Relaxed structures: I4mm BaSrTi2O6(100) [perovskite (110)] on Pm-3m SrTiO3(110)

1 cell of BaSrTi2O6(100) on 2 of SrTiO3(110), with [010] along [1-10]; the film is strained by −1.1% and −1.6% in the plane and +1.3% along its normal. The learned potential PET-MAD placed the film on the substrate, for up to three pairs of terminations. DFT then relaxed up to 6 Å on each side of the interface, with the rest of the substrate held and the rest of the film rigid, and the same atoms of each slab alone.

The interface (7 Ba, 84 O, 21 Sr and 28 Ti atoms), relaxed in r2SCAN+rVV10:
140
Lattice="0 5.5182 0 -7.804 0 0 0 0 51.84" pbc="T T F"
O -5.85 4.438 6.724
O -1.948 4.438 6.724
O -7.802 2.602 7.63
O -3.9 2.602 7.63
Sr -7.802 0.075 7.806
Sr -3.901 0.075 7.806
Ti -5.852 3.034 7.753
Ti -1.95 3.034 7.753
O -5.852 1.203 9.043
O -1.95 1.203 9.043
O -5.854 3.964 9.303
O -1.952 3.964 9.303
Ti -5.851 0.065 10.53
Ti -1.949 0.065 10.53
O -3.902 5.502 10.538
O 0 5.502 10.538
Sr -7.803 2.793 10.576
Sr -3.901 2.793 10.576
O -5.853 1.38 11.923
O -1.951 1.38 11.923
O -5.853 4.139 11.923
O -1.951 4.139 11.923
Sr -3.902 0 13.302
Sr 0 0 13.302
Ti -5.853 2.759 13.302
O -3.902 2.759 13.302
Ti -1.951 2.759 13.302
O 0 2.759 13.302
O -5.853 1.38 14.682
O -1.951 1.38 14.682
O -5.853 4.139 14.682
O -1.951 4.139 14.682
Ti -5.853 0 16.061
O -3.902 0 16.061
Ti -1.951 0 16.061
O 0 0 16.061
Sr -3.902 2.759 16.061
Sr 0 2.759 16.061
O -5.853 1.38 17.441
O -1.951 1.38 17.441
O -5.853 4.139 17.441
O -1.951 4.139 17.441
Sr -3.902 0 18.82
Sr 0 0 18.82
Ti -5.853 2.759 18.82
O -3.902 2.759 18.82
Ti -1.951 2.759 18.82
O 0 2.759 18.82
O -5.844 1.371 20.196
O -1.953 1.37 20.194
O -5.85 4.13 20.198
O -1.949 4.129 20.199
Ti -5.872 0.009 21.572
Ti -1.97 0.009 21.572
Sr -3.912 2.764 21.567
Sr -0.012 2.765 21.574
O -7.798 5.515 21.565
O -3.897 5.503 21.578
O -5.861 4.123 22.947
O -1.931 4.127 22.95
O -5.85 1.361 22.954
O -1.942 1.365 22.95
Sr -3.914 0.012 24.338
Sr -0.013 0.013 24.324
O -7.798 2.737 24.313
Ti -5.863 2.781 24.317
O -3.898 2.751 24.286
Ti -1.982 2.78 24.319
O -5.799 1.356 25.71
O -2 1.352 25.706
O -5.81 4.13 25.702
O -1.991 4.128 25.704
Ti -5.852 0.034 27.098
Ti -1.97 0.033 27.099
Sr -3.909 2.78 27.107
Ba -0.005 2.768 27.107
O -7.803 5.51 27.064
O -3.902 5.488 27.1
O -5.863 1.352 28.504
O -1.948 1.354 28.502
O -5.867 4.116 28.515
O -1.941 4.119 28.517
Sr -7.801 0.031 29.91
Ba -3.902 0.014 29.911
O -3.907 2.745 29.902
O -0.006 2.721 29.917
Ti -5.85 2.809 29.911
Ti -1.946 2.809 29.91
O -5.855 1.353 31.327
O -1.964 1.354 31.328
O -5.861 4.109 31.306
O -1.96 4.106 31.31
Ti -5.832 0.066 32.722
Ti -1.931 0.066 32.722
Ba -7.798 2.778 32.719
Sr -3.885 2.794 32.722
O -3.916 5.461 32.713
O -0.014 5.484 32.71
O -5.864 1.346 34.111
O -1.965 1.35 34.107
O -5.866 4.109 34.141
O -1.964 4.106 34.138
Sr -7.787 0.035 35.545
Ba -3.896 0.019 35.543
O -3.916 2.725 35.534
O -0.014 2.702 35.537
Ti -5.833 2.825 35.546
Ti -1.93 2.825 35.546
O -5.867 4.109 36.931
O -1.962 4.105 36.934
O -5.866 1.347 36.961
O -1.964 1.35 36.964
Ti -5.832 0.066 38.369
Ti -1.931 0.066 38.369
Ba -7.798 2.778 38.367
Sr -3.885 2.794 38.369
O -3.916 5.461 38.361
O -0.014 5.484 38.357
O -5.864 1.346 39.758
O -1.965 1.35 39.755
O -5.866 4.109 39.788
O -1.964 4.106 39.785
Sr -7.793 0.006 41.147
Ba -3.898 0.003 41.15
O -3.914 2.746 41.208
Ti -1.915 2.733 41.19
O -0.015 2.715 41.161
Ti -5.859 2.839 41.207
O -5.926 1.274 42.441
O -1.874 4.232 42.45
O -1.958 1.522 42.729
O -5.884 3.991 42.698
Ti -5.839 0.272 43.941
Sr -3.894 2.771 43.916
Ti -1.962 5.275 43.931
O -3.917 5.494 43.93
O -7.802 0.004 44.098
Ba -0.016 2.759 44.21
O -5.719 1.577 45.106
O -2.078 3.991 45.122

The strained slab of I4mm BaSrTi2O6(100) [perovskite (110)] alone (7 Ba, 42 O, 7 Sr and 14 Ti atoms), relaxed in r2SCAN+rVV10:
70
Lattice="0 5.5182 0 -7.804 0 0 0 0 33.6" pbc="T T F"
O -2.112 1.548 7.237
O -5.702 1.557 7.242
Ba -0.007 2.802 8.077
O -0.005 5.438 8.176
O -3.909 5.268 8.304
Ti -5.838 0.234 8.367
Ti -1.976 0.231 8.369
Sr -3.905 2.785 8.462
O -5.906 3.987 9.663
O -1.911 3.988 9.663
O -5.901 1.249 9.863
O -1.915 1.25 9.861
O -3.91 2.73 11.118
Ti -5.878 2.84 11.139
Ti -1.927 2.84 11.14
Sr 0 0.025 11.182
O -0.008 2.693 11.173
Ba -3.905 5.514 11.186
O -5.872 4.127 12.519
O -1.951 4.125 12.522
O -5.845 1.362 12.607
O -1.979 1.363 12.608
Ti -5.834 0.073 13.977
Ti -1.933 0.073 13.977
Ba -7.8 2.785 13.974
Sr -3.888 2.801 13.976
O -3.918 5.468 13.968
O -0.017 5.492 13.964
O -5.866 1.353 15.365
O -1.967 1.357 15.362
O -5.869 4.116 15.395
O -1.966 4.113 15.392
Sr -7.79 0.042 16.8
Ba -3.898 0.026 16.797
O -3.919 2.732 16.788
O -0.017 2.709 16.791
Ti -5.835 2.832 16.8
Ti -1.932 2.832 16.8
O -5.868 1.354 18.216
O -1.967 1.357 18.219
O -5.869 4.116 18.185
O -1.964 4.112 18.189
Ti -5.834 0.073 19.624
Ti -1.933 0.073 19.624
Ba -7.8 2.785 19.621
Sr -3.888 2.801 19.623
O -3.918 5.468 19.615
O -0.017 5.492 19.612
O -5.866 1.353 21.012
O -1.967 1.357 21.009
O -5.869 4.116 21.042
O -1.966 4.113 21.039
Sr -7.796 0.013 22.402
Ba -3.901 0.01 22.404
Ti -1.918 2.74 22.444
O -0.017 2.722 22.416
Ti -5.862 2.846 22.462
O -3.916 2.753 22.462
O -5.929 1.281 23.695
O -1.876 4.239 23.705
O -1.96 1.529 23.984
O -5.886 3.998 23.953
Ti -5.841 0.279 25.195
Sr -3.896 2.778 25.171
Ti -1.965 5.282 25.186
O -3.919 5.501 25.185
O 0 0.011 25.352
Ba -0.018 2.765 25.465
O -5.721 1.584 26.36
O -2.08 3.998 26.376
